Relaxed structures from a DFT study of these cases:
- HfI4 adsorbed on a full inhibitor layer of butanethiol (bound by BuSH + OH* → C4H9S* + H2O; 3.3 per nm²) on amorphous HfO2 with 6.7 OH per nm²
- the reaction [C4H9S]* + HfI4 → I* + [C4H9S]HfI3 at a full inhibitor layer of butanethiol (bound by BuSH + OH* → C4H9S* + H2O; 3.3 per nm²) on amorphous HfO2 with 6.7 OH per nm²
- the reaction O-H* + HfI4 → O-HfI3* + HI at a full inhibitor layer of butanethiol (bound by BuSH + OH* → C4H9S* + H2O; 3.3 per nm²) on amorphous HfO2 with 6.7 OH per nm²
- HfI4 adsorbed on a full inhibitor layer of butanethiol (bound by BuSH + OH* → C4H9S* + H2O; 3.3 per nm²), less one molecule per cell, on amorphous HfO2 with 6.7 OH per nm²
- the reaction [C4H9S]* + HfI4 → I* + [C4H9S]HfI3 at a full inhibitor layer of butanethiol (bound by BuSH + OH* → C4H9S* + H2O; 3.3 per nm²), less one molecule per cell, on amorphous HfO2 with 6.7 OH per nm²
- the reaction O-H* + HfI4 → O-HfI3* + HI at a full inhibitor layer of butanethiol (bound by BuSH + OH* → C4H9S* + H2O; 3.3 per nm²), less one molecule per cell, on amorphous HfO2 with 6.7 OH per nm²

They can include metastable forms and reference structures, such as a clean host or a free molecule. Learned potentials proposed many of the starting structures, and made any amorphous part.

A slab (C16H46Hf29I4O59S4), relaxed in r2SCAN+rVV10 with the first 49 atoms held:
158
Lattice="11.0452 0 0 -0.3012 10.8186 0 0 0 32.5" pbc="T T F"
H 3.936 6.808 6
O 4.147 7.473 6.655
H 0.503 1.544 7.021
H 2.618 3.776 7.005
O 1.034 0.885 7.479
O 1.971 3.436 7.627
H 6.892 8.544 7.691
O 1.544 9.102 7.869
O 9.528 8.735 8.066
Hf 3.057 7.979 8.209
H 4.377 10.627 8.22
O 2.018 6.307 8.3
O 4.565 9.685 8.312
O 6.901 8.257 8.61
Hf -0.088 9.996 8.559
O 10.165 4.413 8.75
Hf 2.333 1.742 8.914
O 4.261 1.958 8.916
Hf 1.026 4.792 8.981
H 6.879 6.044 8.958
O 9.872 0.572 9.287
O 6.962 5.309 9.578
O 7.571 2.533 9.751
Hf 8.725 8.243 9.782
O 1.72 0.124 9.932
Hf 5.617 9.168 10.042
O 1.548 3.061 10.13
Hf 8.717 4.309 10.109
O 3.958 7.954 10.117
Hf 5.618 2.347 10.356
O 9.403 6.454 10.389
O 10.53 9.066 10.431
O 5.564 0.263 10.567
Hf 8.797 1.012 10.78
O 7.66 9.826 10.836
O 0.983 5.385 10.872
O 5.046 4.194 10.951
O 6.887 7.56 10.973
O 9.74 2.813 11.216
Hf 6.206 5.764 11.69
O 1.466 8.172 11.661
Hf 0.733 10.249 11.7
Hf -0.152 6.857 11.828
Hf 0.517 3.438 11.92
O 7.726 4.499 11.956
O 4.279 2.079 12.061
O 6.846 1.814 12.203
Hf 3.387 7.977 12.179
O 5.192 9.052 12.168
O 9.973 0.187 12.26
O 1.006 1.498 12.355
O 4.196 6.157 12.39
O 10.276 5.046 12.604
O 2.809 10.189 12.589
Hf 5.14 0.312 12.686
Hf 7.38 8.701 12.743
Hf 4.04 3.955 12.805
O 9.406 8.122 12.813
O 2.048 4.104 13.151
O 6.831 6.86 13.403
O 6.679 10.44 13.523
Hf 7.405 3.172 13.584
O 5.792 4.36 13.6
O 0.44 9.909 13.73
O 0.397 6.851 13.922
Hf 10.776 1.075 13.992
O -0.043 3.16 14.205
O 8.846 1.783 14.304
O 2.992 8.085 14.265
O 3.805 2.771 14.558
Hf 10.264 5.14 14.587
O 4.435 0.128 14.652
O 8.27 4.742 14.821
H 4.908 6.561 14.76
Hf 10.135 8.605 14.76
Hf 2.239 10.08 14.761
O 7.878 8.692 14.931
O 6.463 1.866 14.97
O 1.562 1.23 15.065
Hf 1.908 3.346 15.072
Hf 7.883 0.218 15.158
O 3.26 5.219 15.236
Hf 7.486 6.629 15.3
Hf 1.879 6.833 15.423
O 9.583 10.523 15.354
O 5.378 6.519 15.608
O 9.516 6.829 15.624
O 0.81 5.021 15.825
O 0.923 8.6 15.857
Hf 4.702 1.701 15.967
O 5.548 3.497 16.844
H 6.509 3.578 16.834
O 3.07 3.193 16.94
Hf 4.352 5.196 16.9
H 8.348 3.712 17.057
H 1.038 0.686 17.223
H 10.876 3.431 17.214
H 9.976 1.897 17.285
O 2.935 6.709 17.284
S 2.976 10.646 17.256
S 6.741 0.464 17.412
H 5.46 9.099 17.65
C 10.162 2.843 17.798
H 2.74 3.005 17.828
H 9.706 5.622 17.814
S 6.751 6.291 17.752
C 1.697 0.366 18.029
C 8.879 3.635 18.014
H 2.643 7.055 18.146
H 0.64 9.195 18.249
H 7.115 9.152 18.271
C 6.159 9.678 18.256
H 9.793 10.805 18.513
C 9.163 5.029 18.557
H 1.922 1.224 18.667
H 8.231 3.083 18.703
H 10.637 2.614 18.755
C 0.746 10.095 18.862
C 7.951 5.8 19.045
H 6.166 3.618 19.208
H 9.835 4.937 19.417
C 10.42 10.536 19.371
H 8.263 6.733 19.517
S 4.046 4.635 19.617
H 9.59 8.55 19.606
H 4.725 10.51 19.613
H 4.994 2.422 19.75
H 4.58 7.999 19.696
H 1.396 9.841 19.707
C 5.621 9.881 19.659
H 7.396 5.233 19.792
C 5.394 3.419 19.947
H 10.831 0.627 19.974
I 1.33 6.708 20.24
C 9.717 9.466 20.192
C 5.274 8.559 20.334
H 6.36 10.425 20.256
H 6.174 7.938 20.414
H 8.73 9.802 20.517
H 7.76 2.396 21.041
H 10.293 9.203 21.082
I 2.777 1.617 21.441
C 5.936 3.514 21.36
Hf 2.207 4.326 21.415
H 6.363 1.423 21.47
H 6.432 4.479 21.516
H 3.726 9.333 21.634
C 6.877 2.363 21.691
C 4.655 8.763 21.708
I 10.623 3.732 21.971
H 5.11 3.489 22.076
H 4.421 7.809 22.183
H 5.331 9.313 22.369
C 7.296 2.383 23.154
H 8.004 1.584 23.379
H 7.771 3.33 23.416
I 3.174 5.199 23.747
H 6.425 2.258 23.802

A slab (C16H46Hf29I4O59S4), relaxed in r2SCAN+rVV10 with the first 49 atoms held:
158
Lattice="11.0452 0 0 -0.3012 10.8186 0 0 0 32.5" pbc="T T F"
H 3.936 6.808 6
O 4.147 7.473 6.655
H 0.503 1.544 7.021
H 2.618 3.776 7.005
O 1.034 0.885 7.479
O 1.971 3.436 7.627
H 6.892 8.544 7.691
O 1.544 9.102 7.869
O 9.528 8.735 8.066
Hf 3.057 7.979 8.209
H 4.377 10.627 8.22
O 2.018 6.307 8.3
O 4.565 9.685 8.312
O 6.901 8.257 8.61
Hf -0.088 9.996 8.559
O 10.165 4.413 8.75
Hf 2.333 1.742 8.914
O 4.261 1.958 8.916
Hf 1.026 4.792 8.981
H 6.879 6.044 8.958
O 9.872 0.572 9.287
O 6.962 5.309 9.578
O 7.571 2.533 9.751
Hf 8.725 8.243 9.782
O 1.72 0.124 9.932
Hf 5.617 9.168 10.042
O 1.548 3.061 10.13
Hf 8.717 4.309 10.109
O 3.958 7.954 10.117
Hf 5.618 2.347 10.356
O 9.403 6.454 10.389
O 10.53 9.066 10.431
O 5.564 0.263 10.567
Hf 8.797 1.012 10.78
O 7.66 9.826 10.836
O 0.983 5.385 10.872
O 5.046 4.194 10.951
O 6.887 7.56 10.973
O 9.74 2.813 11.216
Hf 6.206 5.764 11.69
O 1.466 8.172 11.661
Hf 0.733 10.249 11.7
Hf -0.152 6.857 11.828
Hf 0.517 3.438 11.92
O 7.726 4.499 11.956
O 4.279 2.079 12.061
O 6.846 1.814 12.203
Hf 3.387 7.977 12.179
O 5.192 9.052 12.168
O 9.975 0.188 12.257
O 1.01 1.498 12.357
O 4.194 6.157 12.386
O 10.277 5.046 12.603
O 2.807 10.186 12.586
Hf 5.145 0.314 12.682
Hf 7.381 8.696 12.745
Hf 4.038 3.957 12.805
O 9.406 8.119 12.815
O 2.045 4.108 13.155
O 6.821 6.86 13.407
O 6.683 10.438 13.521
Hf 7.405 3.173 13.584
O 5.789 4.36 13.601
O 0.439 9.907 13.729
O 0.401 6.847 13.924
Hf 10.775 1.076 13.992
O -0.045 3.16 14.204
O 8.846 1.785 14.306
O 2.993 8.082 14.269
O 4.435 0.136 14.639
O 3.799 2.775 14.555
Hf 10.267 5.138 14.587
O 8.272 4.743 14.814
H 4.905 6.616 14.804
Hf 10.135 8.605 14.765
Hf 2.242 10.08 14.751
O 7.878 8.689 14.935
O 6.465 1.869 14.968
O 1.553 1.229 15.075
Hf 1.904 3.34 15.076
Hf 7.878 0.219 15.156
O 3.266 5.227 15.246
Hf 7.491 6.627 15.305
O 9.58 10.523 15.346
Hf 1.875 6.832 15.43
O 5.383 6.547 15.646
O 9.52 6.827 15.625
O 0.809 5.013 15.832
O 0.922 8.601 15.863
Hf 4.701 1.708 15.962
O 5.546 3.5 16.836
H 6.506 3.59 16.825
O 3.072 3.188 16.942
Hf 4.352 5.2 16.909
H 8.382 3.596 16.994
H 10.894 3.189 17.229
S 3.003 10.635 17.214
H 0.961 0.361 17.295
H 9.917 1.706 17.298
O 2.918 6.697 17.303
S 6.705 0.434 17.397
H 5.326 9.112 17.586
C 10.132 2.65 17.803
H 2.752 2.998 17.834
H 9.782 5.465 17.75
S 6.815 6.24 17.757
C 8.883 3.51 17.966
H 9.56 10.348 17.976
C 1.727 0.215 18.057
H 2.603 7.005 18.171
H 6.996 9.063 18.162
C 6.068 9.635 18.192
H 1.022 8.985 18.446
C 9.222 4.896 18.499
H 1.859 1.15 18.606
H 8.191 2.998 18.643
H 9.596 8.719 18.654
H 10.567 2.416 18.778
C 9.585 9.785 18.912
C 8.055 5.723 19.006
C 1.078 9.914 19.02
H 6.186 3.68 19.195
H 9.899 4.78 19.352
H 8.422 6.653 19.447
H 8.658 9.997 19.447
S 4.046 4.642 19.624
H 4.397 8.021 19.623
C 5.577 9.816 19.615
H 4.722 10.502 19.617
H 5.039 2.449 19.71
H 1.897 9.802 19.736
H 7.508 5.194 19.787
C -0.242 10.139 19.756
C 5.419 3.449 19.93
H -0.003 0.36 20.096
H 6.014 7.802 20.247
C 5.164 8.493 20.248
H 6.361 10.291 20.214
I 1.254 6.616 20.264
H -0.246 9.53 20.664
H 7.802 2.426 21.006
C 5.967 3.519 21.343
H 6.409 1.425 21.379
I 2.871 1.576 21.412
Hf 2.211 4.257 21.415
H 6.463 4.482 21.515
C 6.912 2.361 21.643
C 4.634 8.669 21.663
H 3.754 9.317 21.673
I 10.643 3.58 21.954
H 5.146 3.479 22.062
H 4.344 7.711 22.099
H 5.387 9.122 22.313
C 7.312 2.329 23.111
H 8.034 1.536 23.313
H 7.763 3.274 23.419
H 6.435 2.158 23.742
I 3.155 5.135 23.754

A slab (C16H46Hf28O59S4), relaxed in r2SCAN+rVV10 with the first 49 atoms held:
153
Lattice="11.0452 0 0 -0.3012 10.8186 0 0 0 30" pbc="T T F"
H 3.936 6.808 6
O 4.147 7.473 6.655
H 0.503 1.544 7.021
H 2.618 3.776 7.005
O 1.034 0.885 7.479
O 1.971 3.436 7.627
H 6.892 8.544 7.691
O 1.544 9.102 7.87
O 9.528 8.735 8.066
Hf 3.057 7.979 8.209
H 4.377 10.627 8.22
O 2.018 6.307 8.3
O 4.565 9.685 8.312
O 6.901 8.257 8.61
Hf -0.088 9.996 8.559
O 10.165 4.413 8.75
Hf 2.333 1.742 8.914
O 4.261 1.958 8.916
Hf 1.026 4.792 8.981
H 6.879 6.044 8.958
O 9.872 0.572 9.287
O 6.962 5.309 9.578
O 7.571 2.533 9.751
Hf 8.725 8.243 9.782
O 1.72 0.124 9.932
Hf 5.617 9.168 10.042
O 1.548 3.061 10.13
Hf 8.717 4.309 10.109
O 3.958 7.954 10.117
Hf 5.618 2.347 10.356
O 9.403 6.454 10.389
O 10.53 9.066 10.431
O 5.564 0.263 10.567
Hf 8.797 1.012 10.78
O 7.66 9.826 10.836
O 0.983 5.385 10.872
O 5.046 4.194 10.951
O 6.887 7.56 10.973
O 9.74 2.813 11.216
Hf 6.206 5.764 11.69
O 1.466 8.172 11.661
Hf 0.733 10.249 11.7
Hf -0.152 6.857 11.828
Hf 0.517 3.438 11.92
O 7.726 4.499 11.956
O 4.279 2.079 12.061
O 6.846 1.814 12.203
Hf 3.387 7.977 12.179
O 5.192 9.052 12.168
O 9.975 0.191 12.26
O 1.011 1.499 12.363
O 4.196 6.158 12.387
O 10.278 5.041 12.606
O 2.807 10.192 12.592
Hf 5.136 0.313 12.686
Hf 7.379 8.701 12.741
Hf 4.038 3.958 12.804
O 9.403 8.124 12.807
O 2.047 4.114 13.158
O 6.839 6.856 13.401
O 6.675 10.441 13.524
Hf 7.401 3.175 13.584
O 5.79 4.366 13.602
O 0.435 9.908 13.724
O 0.385 6.852 13.919
Hf 10.782 1.074 13.997
O -0.036 3.156 14.221
O 8.849 1.785 14.298
O 2.994 8.083 14.253
O 3.808 2.776 14.55
Hf 10.266 5.138 14.592
O 4.431 0.14 14.656
O 8.269 4.741 14.822
H 4.887 6.746 14.832
Hf 10.131 8.601 14.755
Hf 2.232 10.084 14.755
O 7.879 8.691 14.929
O 6.469 1.879 14.985
O 1.564 1.207 15.088
Hf 1.917 3.351 15.089
Hf 7.884 0.225 15.15
O 3.242 5.226 15.288
Hf 7.483 6.629 15.298
Hf 1.885 6.828 15.414
O 9.581 10.523 15.356
O 9.515 6.828 15.634
O 5.395 6.631 15.65
O 0.798 5.016 15.846
O 0.918 8.611 15.843
Hf 4.694 1.715 15.975
H 6.512 3.586 16.831
O 3.074 3.066 16.909
O 5.551 3.515 16.856
Hf 4.384 5.237 16.941
H 8.441 3.727 17.013
O 2.97 6.882 17.215
H 9.992 1.835 17.272
S 3.057 10.57 17.257
S 6.763 0.472 17.415
H 1.145 0.649 17.436
H 10.916 3.348 17.418
H 5.503 9.104 17.692
H 2.758 3.083 17.824
S 6.764 6.261 17.78
C 10.135 2.733 17.878
H 2.948 7.566 17.891
C 8.844 3.531 18.015
H 9.677 5.521 18.144
H 0.864 8.995 18.083
C 1.827 0.203 18.161
H 7.163 9.17 18.287
C 6.207 9.696 18.278
H 8.1 2.926 18.545
H 9.935 10.49 18.468
C 9.05 4.852 18.745
C 0.893 9.802 18.819
H 2.086 0.963 18.905
H 10.506 2.415 18.855
H 9.756 8.064 18.972
C 7.764 5.559 19.142
H 5.501 3.28 19.337
S 3.673 4.889 19.35
C 10.512 10.066 19.298
H 4.789 10.55 19.631
H 9.608 4.659 19.67
H 7.099 4.884 19.685
H 1.516 9.462 19.655
C 5.684 9.919 19.685
H 3.987 2.524 19.795
H 7.986 6.401 19.801
H 4.635 8.039 19.763
C 9.831 8.793 19.786
C 4.605 3.417 19.945
H 10.813 0.003 20.091
H 8.822 8.992 20.154
H 6.425 10.476 20.27
C 5.338 8.608 20.38
H 6.233 7.98 20.45
H 10.397 8.325 20.596
H 6.639 2.175 21.281
C 4.976 3.532 21.414
H 5.578 4.436 21.564
H 5.134 1.411 21.74
H 3.836 9.43 21.708
C 4.747 8.827 21.765
C 5.744 2.308 21.9
H 4.069 3.669 22.012
H 4.489 7.879 22.24
H 5.449 9.353 22.417
C 6.14 2.405 23.367
H 6.78 3.272 23.544
H 6.682 1.517 23.696
H 5.258 2.512 24.003

A slab (C16H46Hf29I4O59S4), relaxed in r2SCAN+rVV10 with the first 49 atoms held:
158
Lattice="11.0452 0 0 -0.3012 10.8186 0 0 0 32.5" pbc="T T F"
H 3.936 6.808 6
O 4.147 7.473 6.655
H 0.503 1.544 7.021
H 2.618 3.776 7.005
O 1.034 0.885 7.479
O 1.971 3.436 7.627
H 6.892 8.544 7.691
O 1.544 9.102 7.869
O 9.528 8.735 8.066
Hf 3.057 7.979 8.209
H 4.377 10.627 8.22
O 2.018 6.307 8.3
O 4.565 9.685 8.312
O 6.901 8.257 8.61
Hf -0.088 9.996 8.559
O 10.165 4.413 8.75
Hf 2.333 1.742 8.914
O 4.261 1.958 8.916
Hf 1.026 4.792 8.981
H 6.879 6.044 8.958
O 9.872 0.572 9.287
O 6.962 5.309 9.578
O 7.571 2.533 9.751
Hf 8.725 8.243 9.782
O 1.72 0.124 9.932
Hf 5.617 9.168 10.042
O 1.548 3.061 10.13
Hf 8.717 4.309 10.109
O 3.958 7.954 10.117
Hf 5.618 2.347 10.356
O 9.403 6.454 10.389
O 10.53 9.066 10.431
O 5.564 0.263 10.567
Hf 8.797 1.012 10.78
O 7.66 9.826 10.836
O 0.983 5.385 10.872
O 5.046 4.194 10.951
O 6.887 7.56 10.973
O 9.74 2.813 11.216
Hf 6.206 5.764 11.69
O 1.466 8.172 11.661
Hf 0.733 10.249 11.7
Hf -0.152 6.857 11.828
Hf 0.517 3.438 11.92
O 7.726 4.499 11.956
O 4.279 2.079 12.061
O 6.846 1.814 12.203
Hf 3.387 7.977 12.179
O 5.192 9.052 12.168
O 9.982 0.172 12.239
O 1.015 1.497 12.367
O 4.144 6.143 12.371
O 10.287 5.037 12.601
O 2.817 10.183 12.594
Hf 5.146 0.321 12.683
Hf 4.01 3.957 12.769
O 9.388 8.112 12.785
Hf 7.356 8.695 12.762
O 2.031 4.131 13.204
O 6.785 6.86 13.412
Hf 7.376 3.199 13.6
O 5.762 4.399 13.573
O 6.629 10.432 13.595
O 0.436 9.879 13.725
O 0.414 6.872 13.894
Hf 10.724 1.043 13.965
O -0.076 3.116 14.222
O 8.808 1.769 14.261
O 3.026 8.1 14.3
O 4.372 0.341 14.611
O 3.779 2.978 14.62
Hf 10.343 5.131 14.569
Hf 10.106 8.601 14.73
Hf 2.263 10.141 14.733
O 8.332 4.727 14.754
O 7.911 8.658 14.894
O 1.511 1.143 15.064
O 6.461 1.99 15.053
Hf 1.858 3.18 15.122
Hf 7.855 0.271 15.194
Hf 7.535 6.597 15.284
O 9.546 10.529 15.322
Hf 1.856 6.956 15.479
H 4.947 7.379 15.506
O 9.571 6.805 15.583
O 1.002 4.999 15.711
O 0.88 8.607 15.918
O 5.622 6.941 16.045
Hf 4.674 1.831 16.075
H 6.312 3.701 16.802
O 3.17 6.253 16.764
O 2.851 2.77 16.924
O 5.355 3.696 16.921
H 8.403 3.72 16.939
S 3.144 10.481 17.162
S 6.733 0.62 17.432
H 8.217 8.681 17.38
H 10.757 2.788 17.549
H 1.408 0.794 17.741
Hf 4.814 5.705 17.673
S 7.453 5.798 17.745
H 2.787 3.112 17.826
H 10.285 5.2 17.817
H 5.823 9.146 17.85
C 8.363 4.224 17.91
H 9.107 10.103 17.905
H 1.026 9.877 18.037
C 1.646 10.766 18.175
H 10.505 8.102 18.266
C 8.625 9.187 18.265
C 9.754 4.476 18.447
C 6.204 9.947 18.483
C 10.561 3.194 18.556
H 7.81 3.586 18.601
H 1.361 4.274 18.799
H 1.8 7.856 18.884
C 9.648 8.28 18.921
H 9.974 2.427 19.074
O 4.879 7.042 19.093
H 9.201 7.317 19.166
C 7.471 9.528 19.196
H 5.416 10.205 19.191
H 1.457 2.587 19.337
C 0.815 3.463 19.287
H 9.67 4.937 19.436
H 4.927 2.036 19.488
C 2.256 0.177 19.645
H 6.266 3.178 19.645
H 2.767 1.137 19.771
S 4.122 4.271 19.764
H 7.211 8.64 19.781
H 10.009 8.715 19.852
H 7.777 10.292 19.919
H 0.218 0.783 20.017
H 2.653 10.235 20.009
C 5.307 2.884 20.067
H 0.63 3.785 20.314
I 1.757 7.123 20.348
H 0.273 9.939 20.405
C 0.973 0.133 20.473
Hf 4.774 6.585 20.977
C 5.453 2.522 21.534
H 6.23 1.746 21.589
I 7.338 5.818 21.553
H 3.877 1.086 21.716
C 1.15 0.494 21.94
H 3.387 2.745 22.042
I 4.947 9.158 21.99
H 1.454 1.534 22.064
H 5.841 3.383 22.083
C 4.188 2.016 22.198
H 1.611 10.685 22.408
H 0.217 0.35 22.487
I 3.26 5.653 23.201
C 4.378 1.78 23.688
H 5.185 1.067 23.873
H 3.472 1.38 24.146
H 4.627 2.714 24.197

A slab (C16H45Hf29I3O59S4), relaxed in r2SCAN+rVV10 with the first 49 atoms held:
156
Lattice="11.0452 0 0 -0.3012 10.8186 0 0 0 32.5" pbc="T T F"
H 3.936 6.808 6
O 4.147 7.473 6.655
H 0.503 1.544 7.021
H 2.618 3.776 7.005
O 1.034 0.885 7.479
O 1.971 3.436 7.627
H 6.892 8.544 7.691
O 1.544 9.102 7.869
O 9.528 8.735 8.066
Hf 3.057 7.979 8.209
H 4.377 10.627 8.22
O 2.018 6.307 8.3
O 4.565 9.685 8.312
O 6.901 8.257 8.61
Hf -0.088 9.996 8.559
O 10.165 4.413 8.75
Hf 2.333 1.742 8.914
O 4.261 1.958 8.916
Hf 1.026 4.792 8.981
H 6.879 6.044 8.958
O 9.872 0.572 9.287
O 6.962 5.309 9.578
O 7.571 2.533 9.751
Hf 8.725 8.243 9.782
O 1.72 0.124 9.932
Hf 5.617 9.168 10.042
O 1.548 3.061 10.13
Hf 8.717 4.309 10.109
O 3.958 7.954 10.117
Hf 5.618 2.347 10.356
O 9.403 6.454 10.389
O 10.53 9.066 10.431
O 5.564 0.263 10.567
Hf 8.797 1.012 10.78
O 7.66 9.826 10.836
O 0.983 5.385 10.872
O 5.046 4.194 10.951
O 6.887 7.56 10.973
O 9.74 2.813 11.216
Hf 6.206 5.764 11.69
O 1.466 8.172 11.661
Hf 0.733 10.249 11.7
Hf -0.152 6.857 11.828
Hf 0.517 3.438 11.92
O 7.726 4.499 11.956
O 4.279 2.079 12.061
O 6.846 1.814 12.203
Hf 3.387 7.977 12.179
O 5.192 9.052 12.168
O 9.979 0.172 12.239
O 1.015 1.495 12.363
O 4.145 6.142 12.37
O 10.285 5.037 12.596
O 2.816 10.181 12.595
Hf 5.148 0.32 12.682
Hf 4.012 3.957 12.771
O 9.39 8.113 12.791
Hf 7.359 8.696 12.762
O 2.035 4.128 13.206
O 6.795 6.859 13.412
Hf 7.374 3.199 13.6
O 5.764 4.401 13.573
O 6.63 10.431 13.594
O 0.433 9.88 13.722
O 0.418 6.866 13.893
Hf 10.725 1.044 13.963
O -0.074 3.115 14.21
O 8.81 1.774 14.261
O 3.019 8.092 14.297
O 4.372 0.344 14.607
O 3.786 2.993 14.638
Hf 10.335 5.128 14.565
Hf 10.105 8.608 14.737
Hf 2.26 10.138 14.732
O 8.327 4.728 14.757
O 7.909 8.66 14.904
O 6.459 1.989 15.049
O 1.508 1.144 15.062
Hf 1.855 3.183 15.123
Hf 7.858 0.276 15.192
Hf 7.538 6.598 15.286
O 9.546 10.532 15.323
Hf 1.838 6.952 15.472
H 4.935 7.318 15.454
O 9.575 6.804 15.582
O 0.978 4.991 15.714
O 0.882 8.617 15.909
O 5.611 6.902 16.009
Hf 4.677 1.822 16.072
O 3.183 6.164 16.679
O 2.871 2.791 16.915
H 6.34 3.64 16.932
H 8.437 3.766 16.922
O 5.376 3.668 16.969
S 3.176 10.466 17.144
S 6.778 0.614 17.443
H 8.437 8.675 17.428
H 10.765 2.832 17.521
Hf 4.802 5.672 17.62
H 1.376 0.657 17.74
H 5.99 9.089 17.701
H 2.601 2.844 17.839
S 7.449 5.809 17.771
C 8.372 4.235 17.91
H 10.284 5.233 17.897
H 1.134 9.747 18.084
H 9.258 10.096 18.058
C 1.686 10.683 18.183
C 8.753 9.17 18.357
C 6.281 9.873 18.4
C 10.572 3.197 18.545
C 9.752 4.476 18.485
H 7.809 3.566 18.564
H 10.65 8.106 18.567
H 1.395 4.251 18.81
O 4.852 7.186 18.908
H 9.994 2.405 19.035
C 9.709 8.253 19.104
H 5.432 10.047 19.061
C 7.514 9.483 19.188
H 1.446 2.549 19.344
C 0.828 3.444 19.282
H 9.247 7.278 19.258
H 9.65 4.891 19.493
C 2.304 0.141 19.64
H 5.18 2.272 19.574
H 2.786 1.121 19.746
H 7.237 8.582 19.749
H 6.397 3.513 19.933
S 4.154 4.407 19.857
H 7.743 10.244 19.941
H 0.23 0.634 19.99
H 2.724 10.225 20.011
H 9.942 8.655 20.09
C 5.425 3.117 20.222
H 0.642 3.765 20.309
C 1.027 0.056 20.474
H 0.403 9.833 20.453
Hf 4.596 6.856 20.739
I 1.828 6.882 21.031
H 3.836 1.293 21.704
C 5.442 2.712 21.687
I 7.053 6.029 21.736
H 6.209 1.932 21.787
C 1.18 0.498 21.921
H 1.419 1.56 21.994
I 4.872 9.329 21.989
H 3.342 2.941 22.059
C 4.127 2.199 22.242
H 5.789 3.557 22.284
H 1.676 10.757 22.415
H 0.257 0.322 22.476
C 4.216 1.904 23.731
H 4.992 1.163 23.937
H 3.274 1.512 24.117
H 4.46 2.808 24.294

A slab (C16H46Hf29I4O59S4), relaxed in r2SCAN+rVV10 with the first 49 atoms held:
158
Lattice="11.0452 0 0 -0.3012 10.8186 0 0 0 32.5" pbc="T T F"
H 3.936 6.808 6
O 4.147 7.473 6.655
H 0.503 1.544 7.021
H 2.618 3.776 7.005
O 1.034 0.885 7.479
O 1.971 3.436 7.627
H 6.892 8.544 7.691
O 1.544 9.102 7.869
O 9.528 8.735 8.066
Hf 3.057 7.979 8.209
H 4.377 10.627 8.22
O 2.018 6.307 8.3
O 4.565 9.685 8.312
O 6.901 8.257 8.61
Hf -0.088 9.996 8.559
O 10.165 4.413 8.75
Hf 2.333 1.742 8.914
O 4.261 1.958 8.916
Hf 1.026 4.792 8.981
H 6.879 6.044 8.958
O 9.872 0.572 9.287
O 6.962 5.309 9.578
O 7.571 2.533 9.751
Hf 8.725 8.243 9.782
O 1.72 0.124 9.932
Hf 5.617 9.168 10.042
O 1.548 3.061 10.13
Hf 8.717 4.309 10.109
O 3.958 7.954 10.117
Hf 5.618 2.347 10.356
O 9.403 6.454 10.389
O 10.53 9.066 10.431
O 5.564 0.263 10.567
Hf 8.797 1.012 10.78
O 7.66 9.826 10.836
O 0.983 5.385 10.872
O 5.046 4.194 10.951
O 6.887 7.56 10.973
O 9.74 2.813 11.216
Hf 6.206 5.764 11.69
O 1.466 8.172 11.661
Hf 0.733 10.249 11.7
Hf -0.152 6.857 11.828
Hf 0.517 3.438 11.92
O 7.726 4.499 11.956
O 4.279 2.079 12.061
O 6.846 1.814 12.203
Hf 3.387 7.977 12.179
O 5.192 9.052 12.168
O 9.975 0.19 12.259
O 1.009 1.5 12.359
O 4.197 6.158 12.396
O 10.28 5.042 12.606
O 2.81 10.193 12.587
Hf 5.142 0.313 12.686
Hf 7.381 8.701 12.743
Hf 4.039 3.951 12.805
O 9.405 8.125 12.81
O 2.048 4.104 13.159
O 6.842 6.857 13.401
O 6.677 10.439 13.528
Hf 7.403 3.173 13.589
O 5.79 4.362 13.598
O 0.438 9.911 13.727
O 0.388 6.853 13.915
Hf 10.778 1.075 13.994
O -0.04 3.158 14.219
O 8.848 1.784 14.302
O 2.989 8.089 14.252
O 4.435 0.148 14.65
O 3.815 2.784 14.571
Hf 10.267 5.137 14.592
H 4.914 6.573 14.741
O 8.272 4.744 14.815
Hf 10.131 8.604 14.759
Hf 2.243 10.09 14.751
O 7.881 8.688 14.932
O 6.471 1.881 14.989
O 1.564 1.223 15.076
Hf 1.91 3.344 15.088
Hf 7.885 0.221 15.159
O 3.246 5.22 15.267
Hf 7.491 6.626 15.301
Hf 1.874 6.842 15.405
O 9.583 10.524 15.355
O 5.387 6.521 15.587
O 9.521 6.826 15.634
O 0.806 5.021 15.838
O 0.917 8.605 15.85
Hf 4.71 1.713 15.987
O 3.064 3.15 16.942
O 5.536 3.505 16.913
Hf 4.368 5.22 16.899
H 6.492 3.561 17.027
H 8.516 3.815 17.039
O 2.985 6.851 17.203
S 3.02 10.588 17.233
H 1.025 0.461 17.271
S 6.756 0.45 17.412
H 10.054 1.927 17.442
H -0.067 3.444 17.567
H 5.444 9.104 17.616
H 2.724 2.979 17.831
S 6.719 6.291 17.757
H 2.946 7.496 17.917
C 10.174 2.851 18.015
C 1.732 0.182 18.054
C 8.878 3.654 18.063
H 9.67 5.666 18.147
H 0.951 8.925 18.269
H 7.066 9.127 18.308
C 6.122 9.671 18.254
H 9.893 10.251 18.372
H 8.11 3.071 18.583
H 1.899 1.05 18.697
C 9.052 5.001 18.76
C 0.895 9.837 18.873
H 10.502 2.574 19.021
C 7.752 5.69 19.145
C 10.485 10.064 19.277
H 9.955 7.971 19.427
H 4.072 8.328 19.429
C 5.514 9.887 19.63
H 4.777 10.693 19.58
H 9.608 4.843 19.693
H 7.112 5.018 19.721
I 3.563 4.974 19.765
H 7.953 6.572 19.756
H 1.516 9.688 19.763
H 10.71 0.153 19.886
C 9.906 8.878 20.037
H 5.542 7.798 20.213
C 4.833 8.632 20.159
H 8.861 9.048 20.31
H 6.288 10.221 20.328
H 8.238 1.494 20.467
S 6.153 2.633 20.479
H 10.464 8.687 20.957
C 7.601 1.839 21.287
I 1.987 1.872 21.55
C 4.175 8.856 21.511
H 3.494 9.711 21.476
H 8.802 3.593 21.623
H 7.242 0.967 21.836
H 3.609 7.978 21.825
Hf 4.405 3.057 22.061
C 8.349 2.785 22.209
H 10.102 1.539 22.344
H 4.919 9.066 22.282
H 7.64 3.262 22.894
C 9.415 2.06 23.021
H 10.702 3.777 23.336
I 4.613 5.319 23.541
H 8.93 1.285 23.624
C 10.192 3.009 23.922
I 5.187 1.299 23.966
H 10.949 2.482 24.502
H 9.52 3.512 24.621
